Relaxed surfaces of Y3U2O10 (C2/m)

Miller indices refer to the conventional cell with roughly a = 11.7 Å, b = 5.3 Å, c = 8.3 Å, beta = 133.2°. A slab's termination, or an adsorbate's site, needn't be the most stable one. Unless it was free, the lattice is the bulk crystal's, which may come from another functional.

A (111) slab (40 O, 8 U and 12 Y atoms, net moment 4 μB), relaxed in r2SCAN:
60
Lattice="6.4199 0 0 2.9518 9.4103 0 0 0 26.4428" pbc="T T F"
O 2.228 0.22 7.68
O 5.106 1.84 7.723
O 2.146 3.582 7.713
O 5.327 5.747 7.753
O 8.134 7.517 7.797
U 3.155 1.89 8.524
Y 6.38 0.016 8.605
Y 6.333 3.73 8.561
Y 3.098 5.566 8.6
U 6.222 7.484 8.551
O 4.195 7.562 9.249
O 1.024 1.892 9.398
O 4.166 3.638 9.364
O 7.364 5.607 9.414
O 7.119 9.406 9.384
O 6.418 3.789 10.893
O 3.023 5.576 10.884
O 6.3 7.374 10.856
O 3.032 9.4 10.891
O 3.037 1.809 10.969
U 7.379 5.593 11.63
Y 4.114 7.461 11.638
U 1.04 1.797 11.687
Y 4.204 3.716 11.673
Y 7.263 9.324 11.686
O 5.442 1.837 12.386
O 1.983 3.728 12.437
O 5.338 5.597 12.449
O 8.338 7.336 12.426
O 5.088 9.357 12.518
O 1.127 1.762 13.925
O 4.297 3.783 14.016
O 7.296 5.522 13.994
O 4.232 7.391 14.006
O 7.193 9.281 14.057
Y 5.371 1.795 14.757
Y 2.1 3.657 14.805
U 5.255 5.525 14.813
Y 8.431 7.402 14.77
U 5.174 9.322 14.756
O 6.216 7.33 15.55
O 3.177 9.31 15.473
O 3.183 1.718 15.552
O 6.334 3.745 15.587
O 3.191 5.542 15.559
O 5.27 5.512 17.029
O 5.191 9.227 17.045
O 5.515 1.713 17.059
O 8.468 7.481 17.079
O 2.019 3.557 17.194
Y 3.302 1.693 17.838
Y 3.116 5.552 17.843
U 6.412 3.635 17.892
Y 6.301 7.389 17.882
U 3.059 9.228 17.919
O 4.5 3.601 18.646
O 7.307 5.372 18.69
O 4.069 7.536 18.729
O 7.529 9.278 18.72
O 1.035 1.488 18.763

A (31-2) slab (40 O, 8 U and 12 Y atoms, net moment 4 μB), relaxed in r2SCAN:
60
Lattice="6.6232 0 0 -3.0605 9.4108 0 0 0 26.2388" pbc="T T F"
O 0.187 7.809 7.635
O 3.529 1.527 7.702
O 0.121 3.826 7.833
O 3.495 9.321 7.812
O 3.543 5.938 7.866
Y 1.261 5.626 8.549
Y 1.071 1.977 8.583
Y 4.662 3.968 8.618
U -1.999 7.615 8.564
U 1.272 9.401 8.577
O -0.896 5.901 9.302
O 2.149 7.746 9.33
O -0.874 9.376 9.317
O 5.521 1.869 9.399
O 2.417 3.744 9.362
O 4.31 0.207 10.849
O 1.053 2.039 10.822
O 1.337 5.629 10.846
O -2.164 7.638 10.789
O 4.548 3.85 10.876
Y 2.105 0.079 11.601
U 5.535 2.006 11.594
U 2.238 3.875 11.564
Y -1.008 5.805 11.625
Y 2.356 7.658 11.641
O 6.491 0.235 12.318
O 3.216 2.121 12.266
O 0.081 3.834 12.288
O 3.428 5.705 12.456
O 0.175 7.612 12.483
O 5.428 2.096 13.756
O 2.175 4.003 13.783
O 2.173 0.062 13.921
O -1.101 5.874 13.951
O 2.387 7.586 13.973
Y -0.064 0.218 14.638
Y 3.247 2.049 14.598
Y -0.012 3.903 14.614
U 0.068 7.701 14.644
U 3.365 5.833 14.674
O 4.354 0.09 15.39
O 1.145 2.069 15.45
O 4.266 4.079 15.393
O 1.056 5.857 15.363
O -2.073 7.669 15.417
O 0.082 7.839 16.84
O 6.477 0.332 16.921
O 3.454 1.962 16.908
O -0.124 3.807 16.937
O 3.187 5.963 16.877
Y 0.941 5.74 17.621
U 4.331 0.307 17.662
U 0.979 2.093 17.675
Y 4.342 4.082 17.69
Y -2.091 7.73 17.656
O 2.109 0.386 18.427
O 2.06 3.77 18.373
O -1.141 5.882 18.406
O 2.074 8.18 18.537
O 5.416 1.898 18.603
